Relaxed structures: Ti2W7

A uniaxial stress strained Ti2W7 along [1-100]. Positive strain is tensile. Indices refer to the conventional cell of the ordered crystal (P-3m1). On the cubic axes of the simpler crystal in which Ti and W aren't told apart, [1-100] is of the type <211>. The atoms and the rest of the lattice relaxed, so that the only stress is the imposed one.

Ti2W7 (P-3m1), +1.2% uniaxial strain along [1-100], relaxed in r2SCAN (VASP):
{"group": "C2/m", "cell": {"a": 7.864, "b": 4.458, "c": 8.174, "beta": 90.21}, "sites": [["Ti", "4i", 0.1666, 0.5, 0.7793], ["W", "2a", 0, 0, 0], ["W", "4i", 0, 0, 0.3357], ["W", "4i", 0.1666, 0.5, 0.4383], ["W", "4i", 0.1667, 0.5, 0.1126]]}

Ti2W7 (P-3m1), +2.4% uniaxial strain along [1-100], relaxed in r2SCAN (VASP):
{"group": "C2/m", "cell": {"a": 7.957, "b": 4.431, "c": 8.155, "beta": 90.45}, "sites": [["Ti", "4i", 0.1666, 0.5, 0.7794], ["W", "2a", 0, 0, 0], ["W", "4i", 0.0002, 0, 0.3357], ["W", "4i", 0.1665, 0.5, 0.4383], ["W", "4i", 0.1666, 0.5, 0.1125]]}

Ti2W7 (P-3m1), +2.4% uniaxial strain along [1-100], relaxed in PBEsol (VASP):
{"group": "C2/m", "cell": {"a": 7.89, "b": 4.406, "c": 8.11, "beta": 90.33}, "sites": [["Ti", "4i", 0.1666, 0.5, 0.7792], ["W", "2a", 0, 0, 0], ["W", "4i", 0, 0, 0.6646], ["W", "4i", 0.1665, 0.5, 0.4395], ["W", "4i", 0.1667, 0.5, 0.1122]]}

Ti2W7 (P-3m1), +3.6% uniaxial strain along [1-100], relaxed in r2SCAN (VASP):
{"group": "C2/m", "cell": {"a": 8.051, "b": 4.409, "c": 8.134, "beta": 90.68}, "sites": [["Ti", "4i", 0.1666, 0.5, 0.7794], ["W", "2a", 0, 0, 0], ["W", "4i", 0.0003, 0, 0.3358], ["W", "4i", 0.1664, 0.5, 0.1124], ["W", "4i", 0.1665, 0.5, 0.4382]]}

Ti2W7 (P-3m1), +3.6% uniaxial strain along [1-100], relaxed in PBEsol (VASP):
{"group": "C2/m", "cell": {"a": 7.983, "b": 4.387, "c": 8.087, "beta": 90.53}, "sites": [["Ti", "4i", 0.1666, 0.5, 0.7793], ["W", "2a", 0, 0, 0], ["W", "4i", 0, 0, 0.3353], ["W", "4i", 0.1665, 0.5, 0.4394], ["W", "4i", 0.1667, 0.5, 0.1121]]}

Ti2W7 (P-3m1), +3.6% uniaxial strain along [1-100], other dimensions held, relaxed in r2SCAN (VASP):
{"group": "C2/m", "cell": {"a": 8.05, "b": 4.486, "c": 8.193, "beta": 90.0}, "sites": [["Ti", "4i", 0.1665, 0.5, 0.7794], ["W", "2a", 0, 0, 0], ["W", "4i", 0.0003, 0, 0.3361], ["W", "4i", 0.1665, 0.5, 0.1126], ["W", "4i", 0.1666, 0.5, 0.4375]]}

Ti2W7 (P-3m1), +3.6% uniaxial strain along [1-100], other dimensions held, relaxed in PBEsol (VASP):
{"group": "C2/m", "cell": {"a": 7.982, "b": 4.449, "c": 8.163, "beta": 90.0}, "sites": [["Ti", "4i", 0.1665, 0.5, 0.7793], ["W", "2a", 0, 0, 0], ["W", "4i", 0.0001, 0, 0.3357], ["W", "4i", 0.1666, 0.5, 0.4388], ["W", "4i", 0.1666, 0.5, 0.1123]]}
